Relaxed structures from a DFT study of the (33-68)[1-100] symmetric tilt grain boundary in hcp Ru

They can include metastable forms and reference structures, such as a clean host or a free molecule. Learned potentials proposed many of the starting structures, and made any amorphous part.

One form of the boundary (Ru156), relaxed in r2SCAN:
156
Lattice="4.6836 0 0 0 16.7482 0 0 0 27.479" pbc="T T T"
Ru 1.955 3.758 0.058
Ru 0.387 12.132 0.058
Ru 2.731 1.257 0.405
Ru 4.295 9.631 0.405
Ru 0.389 7.117 0.766
Ru 1.953 15.491 0.766
Ru 4.297 4.617 1.113
Ru 2.729 12.991 1.113
Ru 0.393 2.134 1.439
Ru 1.949 10.508 1.439
Ru 2.745 7.997 1.784
Ru 4.28 16.371 1.784
Ru 1.949 5.487 2.134
Ru 0.393 13.861 2.134
Ru 2.73 2.998 2.485
Ru 4.295 11.372 2.485
Ru 1.952 0.524 2.812
Ru 0.39 8.898 2.812
Ru 4.3 6.361 3.161
Ru 2.725 14.735 3.161
Ru 0.404 3.854 3.526
Ru 1.938 12.228 3.526
Ru 4.28 1.4 3.856
Ru 2.746 9.774 3.856
Ru 1.939 7.261 4.112
Ru 0.403 15.635 4.112
Ru 2.756 4.666 4.585
Ru 4.269 13.04 4.585
Ru 1.932 2.261 5.003
Ru 0.409 10.635 5.003
Ru 4.315 8.131 5.181
Ru 2.711 16.506 5.181
Ru 0.441 5.588 5.576
Ru 1.9 13.962 5.576
Ru 4.27 3.13 6.132
Ru 2.755 11.505 6.132
Ru 0.343 0.616 6.201
Ru 1.999 8.99 6.201
Ru 2.79 6.442 6.313
Ru 4.235 14.816 6.313
Ru 2.684 1.453 7.455
Ru 1.864 3.979 7.455
Ru 0.462 7.327 7.455
Ru 4.342 9.827 7.455
Ru 0.478 12.353 7.455
Ru 1.879 15.701 7.455
Ru 2.79 6.442 8.597
Ru 4.235 14.816 8.597
Ru 0.343 0.616 8.709
Ru 1.999 8.99 8.709
Ru 4.27 3.13 8.778
Ru 2.755 11.505 8.778
Ru 0.441 5.588 9.334
Ru 1.9 13.962 9.334
Ru 4.315 8.131 9.729
Ru 2.711 16.506 9.729
Ru 1.932 2.261 9.908
Ru 0.409 10.635 9.908
Ru 2.756 4.666 10.325
Ru 4.269 13.04 10.325
Ru 1.939 7.261 10.799
Ru 0.403 15.635 10.799
Ru 4.28 1.4 11.055
Ru 2.746 9.774 11.055
Ru 0.404 3.854 11.385
Ru 1.938 12.228 11.385
Ru 4.3 6.361 11.75
Ru 2.725 14.735 11.75
Ru 1.952 0.524 12.098
Ru 0.39 8.898 12.098
Ru 2.73 2.998 12.425
Ru 4.295 11.372 12.425
Ru 1.949 5.487 12.776
Ru 0.393 13.861 12.776
Ru 2.745 7.997 13.127
Ru 4.28 16.371 13.127
Ru 0.393 2.134 13.472
Ru 1.949 10.508 13.472
Ru 4.297 4.617 13.797
Ru 2.729 12.991 13.797
Ru 0.389 7.117 14.145
Ru 1.953 15.491 14.145
Ru 2.731 1.257 14.506
Ru 4.295 9.631 14.506
Ru 1.955 3.758 14.853
Ru 0.387 12.132 14.853
Ru 2.735 6.24 15.178
Ru 4.291 14.614 15.178
Ru 0.403 0.378 15.523
Ru 1.938 8.752 15.523
Ru 4.291 2.887 15.874
Ru 2.735 11.262 15.874
Ru 0.388 5.376 16.225
Ru 1.954 13.75 16.225
Ru 4.294 7.85 16.552
Ru 2.731 16.224 16.552
Ru 1.959 2.013 16.9
Ru 0.383 10.387 16.9
Ru 2.745 4.52 17.266
Ru 4.28 12.894 17.266
Ru 1.938 6.974 17.595
Ru 0.404 15.348 17.595
Ru 4.281 1.113 17.851
Ru 2.745 9.487 17.851
Ru 0.414 3.708 18.325
Ru 1.927 12.083 18.325
Ru 4.274 6.113 18.742
Ru 2.751 14.487 18.742
Ru 1.973 0.243 18.921
Ru 0.369 8.617 18.921
Ru 2.783 2.786 19.316
Ru 4.242 11.16 19.316
Ru 1.928 5.244 19.872
Ru 2.685 7.758 19.941
Ru 0.413 13.618 19.872
Ru 4.34 16.132 19.941
Ru 0.448 1.932 20.053
Ru 1.893 10.306 20.053
Ru 2.804 1.047 21.195
Ru 4.205 4.395 21.195
Ru 0.342 6.921 21.195
Ru 4.221 9.421 21.195
Ru 2.82 12.769 21.195
Ru 2 15.295 21.195
Ru 0.448 1.932 22.337
Ru 1.893 10.306 22.337
Ru 2.685 7.758 22.449
Ru 4.34 16.132 22.449
Ru 1.928 5.244 22.518
Ru 0.413 13.618 22.518
Ru 2.783 2.786 23.074
Ru 4.242 11.16 23.074
Ru 1.973 0.243 23.469
Ru 0.369 8.617 23.469
Ru 4.274 6.113 23.647
Ru 2.751 14.487 23.647
Ru 0.414 3.708 24.065
Ru 1.927 12.083 24.065
Ru 4.281 1.113 24.538
Ru 2.745 9.487 24.538
Ru 1.938 6.974 24.794
Ru 0.404 15.348 24.794
Ru 2.745 4.52 25.124
Ru 4.28 12.894 25.124
Ru 1.959 2.013 25.489
Ru 0.383 10.387 25.489
Ru 4.294 7.85 25.838
Ru 2.731 16.224 25.838
Ru 0.388 5.376 26.165
Ru 1.954 13.75 26.165
Ru 4.291 2.887 26.516
Ru 2.735 11.262 26.516
Ru 0.403 0.378 26.866
Ru 1.938 8.752 26.866
Ru 2.735 6.24 27.211
Ru 4.291 14.614 27.211

One form of the boundary (Ru156), relaxed in r2SCAN:
156
Lattice="4.6836 0 0 0 16.7482 0 0 0 27.3895" pbc="T T T"
Ru 1.563 5.07 0.297
Ru 3.121 13.444 0.297
Ru 0.776 2.551 0.668
Ru 3.908 10.925 0.668
Ru 1.56 0.062 1.028
Ru 3.124 8.436 1.028
Ru 3.895 5.962 1.367
Ru 0.789 14.337 1.367
Ru 3.12 3.439 1.684
Ru 1.564 11.813 1.684
Ru 3.923 0.895 2.059
Ru 0.76 9.269 2.059
Ru 1.554 6.809 2.381
Ru 3.13 15.183 2.381
Ru 0.765 4.336 2.652
Ru 3.918 12.71 2.652
Ru 1.556 1.814 3.048
Ru 3.128 10.188 3.048
Ru 3.912 7.699 3.59
Ru 0.772 16.074 3.59
Ru 3.121 5.207 3.775
Ru 1.563 13.581 3.775
Ru 3.965 2.643 4.022
Ru 0.719 11.017 4.022
Ru 3.119 0.111 4.483
Ru 1.564 8.485 4.483
Ru 0.768 6.055 4.849
Ru 3.915 14.429 4.849
Ru 1.523 3.577 4.922
Ru 3.161 11.951 4.922
Ru 0.636 0.879 6.137
Ru 2.946 1.936 6.137
Ru 3.914 4.35 6.137
Ru 3.127 6.84 6.137
Ru 4.048 9.253 6.137
Ru 1.738 10.31 6.137
Ru 0.769 12.724 6.137
Ru 1.557 15.215 6.137
Ru 1.523 3.577 7.351
Ru 0.768 6.055 7.424
Ru 3.161 11.951 7.351
Ru 3.915 14.429 7.424
Ru 3.119 0.111 7.79
Ru 1.564 8.485 7.79
Ru 3.965 2.643 8.252
Ru 0.719 11.017 8.252
Ru 3.121 5.207 8.499
Ru 1.563 13.581 8.499
Ru 3.912 7.699 8.683
Ru 0.772 16.074 8.683
Ru 1.556 1.814 9.225
Ru 3.128 10.188 9.225
Ru 0.765 4.336 9.621
Ru 3.918 12.71 9.621
Ru 1.554 6.809 9.893
Ru 3.13 15.183 9.893
Ru 3.923 0.895 10.215
Ru 0.76 9.269 10.215
Ru 3.12 3.439 10.59
Ru 1.564 11.813 10.59
Ru 3.895 5.962 10.906
Ru 0.789 14.337 10.906
Ru 1.56 0.062 11.246
Ru 3.124 8.436 11.246
Ru 0.776 2.551 11.605
Ru 3.908 10.925 11.605
Ru 1.563 5.07 11.976
Ru 3.121 13.444 11.976
Ru 0.775 7.555 12.297
Ru 3.908 15.929 12.297
Ru 3.124 1.67 12.629
Ru 1.56 10.044 12.629
Ru 3.904 4.187 12.984
Ru 0.78 12.561 12.984
Ru 3.124 6.704 13.34
Ru 1.56 15.078 13.34
Ru 0.775 0.819 13.671
Ru 3.908 9.194 13.671
Ru 1.563 3.304 13.992
Ru 3.121 11.678 13.992
Ru 0.776 5.823 14.363
Ru 3.908 14.197 14.363
Ru 1.56 8.312 14.723
Ru 3.124 16.686 14.723
Ru 3.895 2.412 15.062
Ru 0.789 10.786 15.062
Ru 3.12 4.935 15.379
Ru 1.564 13.309 15.379
Ru 3.923 7.479 15.753
Ru 0.76 15.853 15.753
Ru 1.554 1.565 16.075
Ru 3.13 9.939 16.075
Ru 0.765 4.038 16.347
Ru 3.918 12.412 16.347
Ru 1.556 6.561 16.743
Ru 3.128 14.935 16.743
Ru 3.912 0.675 17.285
Ru 0.772 9.049 17.285
Ru 3.121 3.167 17.47
Ru 1.563 11.541 17.47
Ru 3.965 5.731 17.717
Ru 0.719 14.105 17.717
Ru 3.119 8.263 18.178
Ru 1.564 16.637 18.178
Ru 0.768 2.319 18.544
Ru 3.915 10.693 18.544
Ru 1.523 4.797 18.617
Ru 3.161 13.172 18.617
Ru 3.127 1.534 19.832
Ru 3.914 4.024 19.832
Ru 2.946 6.438 19.832
Ru 0.636 7.495 19.832
Ru 1.557 9.908 19.832
Ru 0.769 12.398 19.832
Ru 1.738 14.812 19.832
Ru 4.048 15.869 19.832
Ru 1.523 4.797 21.046
Ru 3.161 13.172 21.046
Ru 0.768 2.319 21.119
Ru 3.915 10.693 21.119
Ru 3.119 8.263 21.485
Ru 1.564 16.637 21.485
Ru 3.965 5.731 21.946
Ru 0.719 14.105 21.946
Ru 3.121 3.167 22.193
Ru 1.563 11.541 22.193
Ru 3.912 0.675 22.378
Ru 0.772 9.049 22.378
Ru 1.556 6.561 22.92
Ru 3.128 14.935 22.92
Ru 0.765 4.038 23.316
Ru 3.918 12.412 23.316
Ru 1.554 1.565 23.588
Ru 3.13 9.939 23.588
Ru 3.923 7.479 23.91
Ru 0.76 15.853 23.91
Ru 3.12 4.935 24.285
Ru 1.564 13.309 24.285
Ru 3.895 2.412 24.601
Ru 0.789 10.786 24.601
Ru 1.56 8.312 24.94
Ru 3.124 16.686 24.94
Ru 0.776 5.823 25.3
Ru 3.908 14.197 25.3
Ru 1.563 3.304 25.671
Ru 3.121 11.678 25.671
Ru 0.775 0.819 25.992
Ru 3.908 9.194 25.992
Ru 3.124 6.704 26.323
Ru 1.56 15.078 26.323
Ru 3.904 4.187 26.679
Ru 0.78 12.561 26.679
Ru 3.124 1.67 27.035
Ru 1.56 10.044 27.035
Ru 0.775 7.555 27.366
Ru 3.908 15.929 27.366

One form of the boundary (Ru158), relaxed in r2SCAN:
158
Lattice="4.6836 0 0 0 16.7482 0 0 0 27.7756" pbc="T T T"
Ru 4.297 4.612 -0.001
Ru 2.727 12.995 0.029
Ru 0.396 2.114 0.335
Ru 1.947 10.506 0.366
Ru 2.742 8.017 0.674
Ru 4.284 16.363 0.695
Ru 1.954 5.487 1.019
Ru 0.392 13.863 1.053
Ru 2.731 2.988 1.384
Ru 4.294 11.385 1.396
Ru 1.951 0.512 1.74
Ru 0.383 8.907 1.735
Ru 4.291 6.374 2.033
Ru 2.725 14.738 2.08
Ru 0.409 3.83 2.409
Ru 1.933 12.231 2.457
Ru 4.289 1.357 2.744
Ru 2.744 9.799 2.785
Ru 1.954 7.287 2.999
Ru 0.398 15.619 3.048
Ru 2.737 4.736 3.397
Ru 4.266 13.058 3.501
Ru 1.932 2.245 3.935
Ru 0.405 10.654 3.954
Ru 4.311 8.162 4.108
Ru 2.713 16.486 4.132
Ru 0.475 5.598 4.316
Ru 1.896 13.957 4.506
Ru 4.247 3.01 4.9
Ru 2.767 11.523 5.091
Ru 0.364 0.567 5.16
Ru 2.718 6.515 5.24
Ru 1.983 9.023 5.165
Ru 4.239 14.796 5.279
Ru 2.704 1.363 6.435
Ru 1.95 3.842 6.435
Ru 4.229 4.93 6.435
Ru 0.447 7.338 6.435
Ru 4.332 9.846 6.435
Ru 0.498 12.357 6.435
Ru 1.896 15.638 6.435
Ru 2.718 6.515 7.629
Ru 4.239 14.796 7.591
Ru 0.364 0.567 7.709
Ru 1.983 9.023 7.704
Ru 2.767 11.523 7.778
Ru 4.247 3.01 7.969
Ru 1.896 13.957 8.364
Ru 0.475 5.598 8.553
Ru 2.713 16.486 8.738
Ru 4.311 8.162 8.762
Ru 1.932 2.245 8.934
Ru 0.405 10.654 8.915
Ru 4.266 13.058 9.368
Ru 2.737 4.736 9.472
Ru 0.398 15.619 9.822
Ru 1.954 7.287 9.87
Ru 4.289 1.357 10.125
Ru 2.744 9.799 10.084
Ru 1.933 12.231 10.413
Ru 0.409 3.83 10.461
Ru 4.291 6.374 10.836
Ru 2.725 14.738 10.789
Ru 1.951 0.512 11.129
Ru 0.383 8.907 11.134
Ru 2.731 2.988 11.485
Ru 4.294 11.385 11.473
Ru 0.392 13.863 11.816
Ru 1.954 5.487 11.85
Ru 2.742 8.017 12.195
Ru 4.284 16.363 12.174
Ru 0.396 2.114 12.534
Ru 1.947 10.506 12.504
Ru 2.727 12.995 12.84
Ru 4.297 4.612 12.871
Ru 0.389 7.113 13.205
Ru 1.951 15.493 13.194
Ru 2.733 1.255 13.563
Ru 4.294 9.635 13.553
Ru 1.957 3.753 13.917
Ru 0.387 12.136 13.886
Ru 4.287 14.634 14.223
Ru 2.737 6.242 14.253
Ru 0.399 0.385 14.583
Ru 1.942 8.731 14.562
Ru 4.291 2.885 14.941
Ru 2.73 11.261 14.907
Ru 0.39 5.363 15.284
Ru 1.952 13.76 15.272
Ru 4.301 7.841 15.623
Ru 2.733 16.237 15.628
Ru 0.392 10.374 15.921
Ru 1.958 2.01 15.968
Ru 2.751 4.517 16.344
Ru 4.275 12.918 16.297
Ru 0.394 15.391 16.632
Ru 1.939 6.949 16.673
Ru 4.286 1.13 16.936
Ru 2.73 9.461 16.887
Ru 1.947 12.013 17.285
Ru 0.418 3.691 17.389
Ru 4.279 6.095 17.842
Ru 2.752 14.503 17.823
Ru 1.971 0.263 18.02
Ru 0.373 8.587 17.995
Ru 4.208 11.151 18.204
Ru 2.787 2.791 18.394
Ru 0.437 13.738 18.788
Ru 1.917 5.225 18.979
Ru 4.32 16.181 19.048
Ru 2.7 7.725 19.053
Ru 1.965 10.233 19.128
Ru 0.444 1.952 19.166
Ru 2.788 1.11 20.322
Ru 4.186 4.391 20.322
Ru 0.352 6.903 20.322
Ru 4.236 9.41 20.322
Ru 0.454 11.819 20.322
Ru 2.734 12.906 20.322
Ru 1.979 15.385 20.322
Ru 0.444 1.952 21.479
Ru 1.965 10.233 21.517
Ru 2.7 7.725 21.592
Ru 4.32 16.181 21.597
Ru 1.917 5.225 21.666
Ru 0.437 13.738 21.857
Ru 2.787 2.791 22.251
Ru 4.208 11.151 22.441
Ru 1.971 0.263 22.625
Ru 0.373 8.587 22.65
Ru 4.279 6.095 22.803
Ru 2.752 14.503 22.822
Ru 0.418 3.691 23.256
Ru 1.947 12.013 23.36
Ru 4.286 1.13 23.709
Ru 2.73 9.461 23.758
Ru 1.939 6.949 23.972
Ru 0.394 15.391 24.013
Ru 2.751 4.517 24.301
Ru 4.275 12.918 24.348
Ru 1.958 2.01 24.677
Ru 0.392 10.374 24.724
Ru 4.301 7.841 25.022
Ru 2.733 16.237 25.017
Ru 0.39 5.363 25.361
Ru 1.952 13.76 25.373
Ru 4.291 2.885 25.704
Ru 2.73 11.261 25.738
Ru 0.399 0.385 26.062
Ru 1.942 8.731 26.083
Ru 2.737 6.242 26.392
Ru 4.287 14.634 26.422
Ru 1.957 3.753 26.728
Ru 0.387 12.136 26.759
Ru 2.733 1.255 27.082
Ru 4.294 9.635 27.092
Ru 0.389 7.113 27.44
Ru 1.951 15.493 27.451

The cleaved cell (Ru156, net moment 0.1 μB), relaxed in r2SCAN with forces of up to 0.11 eV/Å left:
156
Lattice="4.6836 0 0 0 16.7482 0 0 0 40.479" pbc="T T F"
Ru 4.267 14.843 6.525
Ru 0.383 0.586 6.846
Ru 4.318 3.066 7.161
Ru 1.973 14.04 7.397
Ru 0.358 5.564 7.492
Ru 2.718 16.482 7.694
Ru 4.308 8.075 7.838
Ru 1.989 2.227 8.025
Ru 0.333 10.574 8.153
Ru 2.706 4.73 8.359
Ru 4.293 13.089 8.382
Ru 1.96 7.233 8.709
Ru 0.412 15.569 8.77
Ru 4.274 1.331 9.11
Ru 2.691 9.74 9.06
Ru 0.406 3.831 9.424
Ru 1.963 12.233 9.356
Ru 4.264 6.33 9.75
Ru 2.734 14.705 9.734
Ru 1.965 0.483 10.113
Ru 0.393 8.844 10.104
Ru 4.27 11.338 10.443
Ru 2.72 2.99 10.451
Ru 1.952 5.49 10.775
Ru 0.388 13.828 10.795
Ru 2.708 7.987 11.116
Ru 4.291 16.32 11.148
Ru 0.396 2.088 11.504
Ru 1.942 10.48 11.48
Ru 4.285 4.584 11.83
Ru 2.721 12.964 11.802
Ru 0.379 7.079 12.165
Ru 1.953 15.459 12.162
Ru 2.738 1.225 12.519
Ru 4.277 9.586 12.512
Ru 1.948 3.738 12.869
Ru 0.382 12.088 12.857
Ru 2.72 6.223 13.195
Ru 4.292 14.578 13.198
Ru 0.399 0.35 13.545
Ru 1.929 8.724 13.531
Ru 4.29 2.858 13.891
Ru 2.728 11.231 13.886
Ru 0.378 5.345 14.239
Ru 1.951 13.717 14.239
Ru 4.283 7.813 14.566
Ru 2.734 16.184 14.571
Ru 1.954 1.972 14.913
Ru 0.377 10.346 14.904
Ru 2.738 4.482 15.274
Ru 4.279 12.855 15.271
Ru 1.93 6.943 15.613
Ru 0.403 15.312 15.609
Ru 4.278 1.077 15.863
Ru 2.737 9.452 15.86
Ru 0.401 3.683 16.343
Ru 1.927 12.057 16.341
Ru 4.269 6.09 16.757
Ru 2.75 14.463 16.751
Ru 1.971 0.214 16.934
Ru 0.363 8.591 16.933
Ru 2.78 2.754 17.325
Ru 4.24 11.123 17.322
Ru 1.92 5.212 17.885
Ru 0.414 13.579 17.892
Ru 2.679 7.73 17.957
Ru 4.34 16.095 17.957
Ru 0.44 1.897 18.066
Ru 1.893 10.271 18.066
Ru 2.803 1.016 19.208
Ru 4.204 4.359 19.182
Ru 0.338 6.887 19.206
Ru 4.22 9.394 19.207
Ru 2.823 12.728 19.186
Ru 2.003 15.257 19.206
Ru 0.452 1.898 20.351
Ru 1.892 10.268 20.354
Ru 1.926 5.209 20.534
Ru 2.686 7.721 20.462
Ru 0.416 13.581 20.535
Ru 4.345 16.098 20.46
Ru 2.787 2.75 21.096
Ru 4.241 11.119 21.098
Ru 1.979 0.211 21.483
Ru 0.367 8.578 21.481
Ru 4.275 6.072 21.656
Ru 2.754 14.456 21.659
Ru 0.419 3.662 22.091
Ru 1.934 12.042 22.082
Ru 4.289 1.077 22.554
Ru 2.742 9.444 22.554
Ru 1.939 6.933 22.804
Ru 0.412 15.313 22.801
Ru 2.749 4.481 23.144
Ru 4.282 12.858 23.139
Ru 1.967 1.973 23.513
Ru 0.384 10.344 23.511
Ru 4.293 7.81 23.847
Ru 2.74 16.187 23.847
Ru 0.39 5.343 24.179
Ru 1.962 13.719 24.173
Ru 4.3 2.852 24.535
Ru 2.733 11.222 24.532
Ru 0.411 0.341 24.883
Ru 1.941 8.709 24.887
Ru 2.732 6.203 25.223
Ru 4.3 14.576 25.218
Ru 0.392 12.088 25.548
Ru 1.96 3.715 25.56
Ru 2.744 1.209 25.906
Ru 4.29 9.578 25.901
Ru 0.388 7.073 26.257
Ru 1.965 15.447 26.258
Ru 4.3 4.582 26.6
Ru 2.733 12.956 26.594
Ru 0.402 2.093 26.934
Ru 1.95 10.469 26.922
Ru 2.734 7.951 27.286
Ru 4.304 16.342 27.287
Ru 1.955 5.453 27.635
Ru 0.394 13.85 27.622
Ru 2.743 2.957 27.97
Ru 4.293 11.343 27.963
Ru 1.961 0.45 28.307
Ru 0.39 8.832 28.31
Ru 4.301 6.328 28.683
Ru 2.742 14.696 28.654
Ru 0.395 3.839 29.014
Ru 1.948 12.196 28.987
Ru 2.736 9.687 29.327
Ru 4.316 1.351 29.357
Ru 1.953 7.189 29.687
Ru 0.387 15.599 29.703
Ru 4.307 13.099 30.036
Ru 2.754 4.697 30.051
Ru 1.944 2.21 30.378
Ru 0.381 10.598 30.372
Ru 4.293 8.075 30.739
Ru 2.762 16.447 30.72
Ru 0.379 5.6 31.122
Ru 1.936 13.945 31.056
Ru 4.333 3.101 31.432
Ru 2.752 11.441 31.378
Ru 1.933 8.935 31.709
Ru 0.381 0.593 31.769
Ru 2.727 6.454 32.092
Ru 4.322 14.842 32.119
Ru 1.998 3.928 32.339
Ru 0.356 12.34 32.465
Ru 2.717 1.439 32.644
Ru 4.308 9.848 32.792
Ru 1.983 15.681 32.986
Ru 0.371 7.407 33.081
Ru 2.71 13.185 33.319
Ru 1.959 10.7 33.637
Ru 2.761 8.206 33.954

The cleaved cell (Ru156), relaxed in r2SCAN:
156
Lattice="4.6836 0 0 0 16.7482 0 0 0 40.479" pbc="T T F"
Ru 2.735 6.509 7.002
Ru 4.291 14.884 7.002
Ru 0.385 0.621 7.35
Ru 1.957 8.995 7.35
Ru 4.326 3.105 7.632
Ru 2.699 11.479 7.632
Ru 0.377 5.633 7.913
Ru 1.965 14.008 7.913
Ru 4.311 8.128 8.198
Ru 2.714 16.502 8.198
Ru 2.001 2.263 8.537
Ru 0.341 10.637 8.537
Ru 2.722 4.762 8.879
Ru 4.303 13.136 8.879
Ru 1.933 7.235 9.265
Ru 0.409 15.609 9.265
Ru 4.279 1.377 9.607
Ru 2.747 9.751 9.607
Ru 0.408 3.874 9.908
Ru 1.933 12.248 9.908
Ru 4.292 6.38 10.254
Ru 2.733 14.754 10.254
Ru 1.97 0.515 10.614
Ru 0.371 8.889 10.614
Ru 2.725 3.016 10.965
Ru 4.3 11.391 10.965
Ru 1.958 5.505 11.31
Ru 0.384 13.879 11.31
Ru 2.731 7.999 11.662
Ru 4.294 16.373 11.662
Ru 0.402 2.124 12.005
Ru 1.939 10.499 12.005
Ru 4.294 4.622 12.329
Ru 2.732 12.996 12.329
Ru 0.384 7.121 12.671
Ru 1.958 15.495 12.671
Ru 2.738 1.266 13.037
Ru 4.287 9.64 13.037
Ru 1.955 3.765 13.382
Ru 0.386 12.139 13.382
Ru 2.729 6.251 13.721
Ru 4.296 14.625 13.721
Ru 0.406 0.38 14.051
Ru 1.935 8.754 14.051
Ru 4.293 2.89 14.402
Ru 2.732 11.264 14.402
Ru 0.387 5.376 14.748
Ru 1.955 13.75 14.748
Ru 4.293 7.849 15.084
Ru 2.733 16.224 15.084
Ru 1.958 2.007 15.424
Ru 0.384 10.382 15.424
Ru 2.742 4.523 15.796
Ru 4.283 12.897 15.796
Ru 1.935 6.977 16.131
Ru 0.407 15.351 16.131
Ru 4.283 1.117 16.38
Ru 2.743 9.492 16.38
Ru 0.41 3.709 16.847
Ru 1.932 12.083 16.847
Ru 4.273 6.122 17.272
Ru 2.752 14.496 17.272
Ru 1.972 0.248 17.452
Ru 0.369 8.622 17.452
Ru 2.784 2.79 17.846
Ru 4.242 11.164 17.846
Ru 1.926 5.242 18.394
Ru 0.415 13.617 18.394
Ru 2.686 7.761 18.474
Ru 4.34 16.135 18.474
Ru 0.443 1.935 18.584
Ru 1.898 10.309 18.584
Ru 2.803 1.051 19.724
Ru 4.205 4.392 19.736
Ru 0.341 6.919 19.723
Ru 4.222 9.425 19.724
Ru 2.82 12.766 19.736
Ru 2.001 15.293 19.723
Ru 0.45 1.926 20.871
Ru 1.892 10.3 20.871
Ru 1.924 5.239 21.044
Ru 2.684 7.754 20.977
Ru 0.418 13.613 21.044
Ru 4.342 16.128 20.977
Ru 2.782 2.778 21.613
Ru 4.243 11.152 21.613
Ru 1.976 0.24 21.999
Ru 0.365 8.614 21.999
Ru 4.273 6.111 22.177
Ru 2.752 14.485 22.177
Ru 0.415 3.705 22.593
Ru 1.927 12.079 22.593
Ru 4.284 1.106 23.072
Ru 2.742 9.48 23.072
Ru 1.934 6.972 23.321
Ru 0.408 15.346 23.321
Ru 2.744 4.516 23.657
Ru 4.282 12.89 23.657
Ru 1.961 2.005 24.026
Ru 0.381 10.379 24.026
Ru 4.29 7.842 24.364
Ru 2.735 16.216 24.364
Ru 0.384 5.374 24.688
Ru 1.958 13.748 24.688
Ru 4.294 2.879 25.049
Ru 2.731 11.253 25.049
Ru 0.405 0.369 25.402
Ru 1.937 8.743 25.402
Ru 2.729 6.231 25.742
Ru 4.296 14.605 25.742
Ru 1.954 3.746 26.072
Ru 0.388 12.12 26.072
Ru 2.738 1.241 26.418
Ru 4.287 9.615 26.418
Ru 0.384 7.111 26.766
Ru 1.958 15.485 26.766
Ru 4.297 4.62 27.111
Ru 2.729 12.994 27.111
Ru 0.396 2.134 27.442
Ru 1.946 10.509 27.442
Ru 2.73 7.992 27.808
Ru 4.296 16.366 27.808
Ru 1.949 5.49 28.15
Ru 0.393 13.864 28.15
Ru 2.74 2.984 28.48
Ru 4.285 11.358 28.48
Ru 1.954 0.485 28.813
Ru 0.388 8.859 28.813
Ru 4.301 6.359 29.175
Ru 2.724 14.733 29.175
Ru 0.383 3.873 29.522
Ru 1.959 12.247 29.522
Ru 4.31 1.378 29.871
Ru 2.715 9.752 29.871
Ru 1.951 7.245 30.222
Ru 0.391 15.619 30.222
Ru 2.749 4.732 30.574
Ru 4.276 13.106 30.574
Ru 1.934 2.239 30.874
Ru 0.408 10.613 30.874
Ru 4.274 8.095 31.213
Ru 2.752 16.469 31.213
Ru 0.379 5.624 31.599
Ru 1.963 13.998 31.599
Ru 4.34 3.121 31.955
Ru 2.686 11.495 31.955
Ru 0.37 0.611 32.287
Ru 1.971 8.985 32.287
Ru 2.718 6.493 32.568
Ru 4.307 14.867 32.568
Ru 1.981 3.968 32.848
Ru 0.36 12.342 32.848
Ru 2.724 1.481 33.13
Ru 4.301 9.856 33.13
Ru 0.391 7.371 33.477
Ru 1.95 15.745 33.477
